Relaxed structures: P-3m1 SrMg2N2(10-11) on P-3m1 SrMg2As2(10-11)

3 cells of SrMg2N2(10-11) on 2 of SrMg2As2(10-11), with [01-1-1] along [2-1-1-3]; the film is strained by −0.8% and −3.3% in the plane and +1.5% along its normal. The learned potential PET-MAD placed the film on the substrate, for up to three pairs of terminations. DFT then relaxed up to 6 Å on each side of the interface, with the rest of the substrate held and the rest of the film rigid, and the same atoms of each slab alone.

The interface (24 As, 66 Mg, 42 N and 33 Sr atoms), relaxed in r2SCAN+rVV10:
165
Lattice="2.201 8.3142 0 -8.804 0 0 0 0 51.84" pbc="T T F"
Mg -6.604 4.292 6.509
Mg -2.203 4.292 6.509
As -4.403 5.594 6.921
As -0.001 5.594 6.921
Sr -6.605 7.932 7.187
Sr -2.203 7.932 7.187
As -6.605 1.861 7.42
As -2.203 1.861 7.42
Mg -4.403 3.102 8.259
Mg -0.001 3.102 8.259
Mg -4.403 6.01 9.566
Mg -0.001 6.01 9.566
As -6.605 7.331 10.314
As -2.203 7.331 10.314
Sr -6.605 1.328 10.588
Sr -2.203 1.328 10.588
As -4.403 3.625 10.857
As -0.001 3.625 10.857
Mg -6.603 4.927 11.578
Mg -2.201 4.927 11.578
Mg -6.603 7.78 12.966
Mg -2.201 7.78 12.966
As -6.603 0.765 13.725
As -2.201 0.765 13.725
Sr -4.402 3.07 13.966
Sr 0 3.07 13.966
As -6.603 5.376 14.206
As -2.201 5.376 14.206
Mg -4.402 6.675 14.966
Mg 0 6.675 14.966
Mg -6.603 1.213 16.354
Mg -2.201 1.213 16.354
As -4.402 2.513 17.113
As 0 2.513 17.113
Sr -6.603 4.818 17.354
Sr -2.201 4.818 17.354
As -4.402 7.124 17.594
As 0 7.124 17.594
Mg -4.402 0.109 18.354
Mg 0 0.109 18.354
Mg -4.402 2.961 19.741
Mg 0 2.961 19.741
As -6.604 4.26 20.53
As -2.199 4.263 20.476
Sr -4.408 6.532 20.753
Sr 0.01 6.534 20.753
As -4.417 0.548 20.969
As 0.022 0.552 20.968
Mg -2.2 1.852 21.667
Mg -6.596 1.9 21.803
Mg -2.178 4.696 23.117
Mg -6.623 4.681 23.226
As -4.388 5.965 23.957
As -0.007 6.023 23.971
Sr -2.223 8.243 23.966
Sr 2.195 8.291 23.976
As -2.17 2.257 24.244
As -6.619 2.287 24.505
Mg -4.298 3.499 25.159
Mg -0.124 3.703 25.361
Mg -4.256 5.886 26.722
Mg -2.141 2.59 26.883
Sr -0.097 6.618 27.226
Mg -8.593 0.068 27.256
N -3.943 3.676 27.275
Sr -4.681 0.991 27.518
Sr -6.604 3.844 27.546
N -0.536 3.928 27.486
N -1.657 0.793 27.643
N -6.065 6.43 27.626
N -2.707 6.828 27.852
N -7.123 1.228 28.123
Mg -2.369 4.83 28.338
Mg -0.175 2.121 28.606
Mg -4.524 7.528 28.725
Mg -2.093 0.576 29.641
Mg -4.274 3.393 29.583
Mg -6.529 6.174 29.668
N -3.938 1.436 30.316
N -6.134 4.203 30.317
N 0.471 6.967 30.411
Sr -6.611 1.64 30.542
Sr -0.019 4.436 30.51
N -2.717 4.565 30.514
Sr -2.164 7.149 30.475
N -0.535 1.858 30.68
N -4.921 7.337 30.741
Mg -2.389 2.622 31.307
Mg -4.571 5.376 31.318
Mg 2.025 8.18 31.358
Mg -4.26 1.205 32.492
Mg -6.461 3.977 32.492
Mg 0.142 6.748 32.492
N -6.113 2.014 33.202
N 0.49 4.785 33.202
N -1.711 7.557 33.202
Sr -0.009 2.203 33.334
Sr -2.21 4.974 33.334
Sr -4.411 7.746 33.334
N -2.709 2.392 33.467
N -4.91 5.163 33.467
N 1.693 7.935 33.467
Mg -2.36 0.429 34.177
Mg -4.561 3.201 34.177
Mg -6.762 5.972 34.177
Mg -6.435 1.779 35.333
Mg 0.168 4.551 35.333
Mg -2.033 7.322 35.333
N 0.516 2.588 36.042
N -1.685 5.359 36.042
N -3.886 8.131 36.042
Sr -8.787 0.006 36.174
Sr -2.184 2.777 36.174
Sr -4.385 5.548 36.174
N -2.683 0.194 36.308
N -4.884 2.966 36.308
N -7.085 5.737 36.308
Mg -4.535 1.003 37.017
Mg -6.736 3.775 37.017
Mg -0.133 6.546 37.017
Mg 0.195 2.353 38.173
Mg -2.006 5.125 38.173
Mg -4.208 7.896 38.173
N -8.261 0.391 38.883
N -1.659 3.162 38.883
N -3.86 5.933 38.883
Sr -2.158 0.58 39.015
Sr -4.359 3.351 39.015
Sr -6.56 6.123 39.015
N -4.858 0.768 39.148
N -7.059 3.54 39.148
N -0.456 6.311 39.148
Mg -6.71 1.577 39.858
Mg -0.107 4.348 39.858
Mg -2.308 7.12 39.858
Mg -8.591 0.168 41.008
Mg -1.988 2.939 41.008
Mg -4.19 5.71 41.008
N -1.642 0.971 41.67
N -3.843 3.742 41.67
N -6.044 6.513 41.67
Sr -4.376 1.138 41.836
Sr -6.577 3.909 41.836
Sr 0.027 6.681 41.836
N -7.05 1.346 42.002
N -0.447 4.117 42.002
N -2.648 6.889 42.002
Mg -0.079 2.17 42.731
Mg -2.28 4.941 42.731
Mg -4.481 7.713 42.731
Mg -2.026 0.71 43.724
Mg -4.227 3.481 43.724
Mg -6.428 6.253 43.724
N -3.858 1.528 44.426
N -6.059 4.299 44.426
N 0.544 7.07 44.426
N -0.494 1.901 44.825
N -2.695 4.673 44.825
N -4.896 7.444 44.825
Sr -6.469 1.78 44.918
Sr 0.134 4.552 44.918
Sr -2.067 7.323 44.918
Mg -2.348 2.701 45.361
Mg -4.549 5.472 45.361
Mg 2.054 8.243 45.361

The strained slab of P-3m1 SrMg2N2(10-11) alone (42 Mg, 42 N and 21 Sr atoms), relaxed in r2SCAN+rVV10:
105
Lattice="2.201 8.3142 0 -8.804 0 0 0 0 32" pbc="T T F"
Mg -8.609 0.088 6.832
Mg -2.006 2.86 6.833
Mg -4.207 5.63 6.832
N -1.662 0.886 7.349
Sr -4.496 1.016 7.268
N -3.863 3.657 7.35
Sr -6.696 3.788 7.273
N -6.064 6.428 7.35
Sr -0.095 6.558 7.27
N -7.101 1.263 7.752
N -0.498 4.035 7.752
N -2.699 6.806 7.751
Mg -0.127 2.079 8.448
Mg -2.329 4.85 8.448
Mg -4.529 7.622 8.447
Mg -2.081 0.616 9.448
Mg -4.282 3.386 9.449
Mg -6.483 6.159 9.449
N -3.922 1.434 10.161
N -6.123 4.206 10.16
N 0.48 6.977 10.161
Sr -6.587 1.647 10.341
Sr 0.017 4.419 10.341
Sr -2.184 7.191 10.341
N -0.52 1.817 10.495
N -2.721 4.588 10.496
N -4.922 7.36 10.495
Mg -2.369 2.624 11.162
Mg -4.57 5.396 11.161
Mg 2.033 8.167 11.161
Mg -4.251 1.21 12.318
Mg -6.452 3.981 12.318
Mg 0.151 6.753 12.318
N -6.104 2.019 13.028
N 0.499 4.79 13.028
N -1.702 7.561 13.028
Sr -0.001 2.208 13.16
Sr -2.202 4.979 13.16
Sr -4.403 7.75 13.16
N -2.701 2.396 13.293
N -4.902 5.168 13.293
N 1.701 7.939 13.293
Mg -2.352 0.434 14.003
Mg -4.553 3.205 14.003
Mg -6.754 5.976 14.003
Mg -6.426 1.784 15.158
Mg 0.177 4.555 15.158
Mg -2.024 7.327 15.158
N 0.525 2.593 15.868
N -1.676 5.364 15.868
N -3.877 8.135 15.868
Sr -8.779 0.01 16
Sr -2.176 2.782 16
Sr -4.377 5.553 16
N -2.675 0.199 16.133
N -4.875 2.97 16.133
N -7.077 5.742 16.133
Mg -4.527 1.008 16.843
Mg -6.728 3.779 16.843
Mg -0.125 6.551 16.843
Mg 0.203 2.358 17.998
Mg -1.998 5.129 17.998
Mg -4.199 7.901 17.998
N -8.253 0.395 18.708
N -1.65 3.167 18.708
N -3.851 5.938 18.708
Sr -2.15 0.584 18.84
Sr -4.351 3.356 18.84
Sr -6.552 6.127 18.84
N -4.849 0.773 18.974
N -7.051 3.544 18.974
N -0.448 6.316 18.974
Mg -6.702 1.582 19.683
Mg -0.099 4.353 19.683
Mg -2.3 7.124 19.683
Mg -8.583 0.172 20.834
Mg -1.98 2.944 20.834
Mg -4.181 5.715 20.834
N -1.634 0.975 21.496
N -3.835 3.747 21.496
N -6.036 6.518 21.496
Sr -4.367 1.143 21.662
Sr -6.568 3.914 21.662
Sr 0.035 6.685 21.662
N -7.041 1.351 21.828
N -0.438 4.122 21.828
N -2.639 6.893 21.828
Mg -0.071 2.175 22.557
Mg -2.272 4.946 22.557
Mg -4.473 7.717 22.557
Mg -2.018 0.714 23.55
Mg -4.218 3.486 23.55
Mg -6.419 6.257 23.55
N -3.85 1.532 24.252
N -6.051 4.304 24.252
N 0.552 7.075 24.252
Sr -6.461 1.785 24.744
N -0.486 1.906 24.651
Sr 0.142 4.556 24.744
N -2.687 4.677 24.651
Sr -2.059 7.328 24.744
N -4.888 7.449 24.651
Mg -2.339 2.705 25.186
Mg -4.54 5.477 25.186
Mg 2.063 8.248 25.186
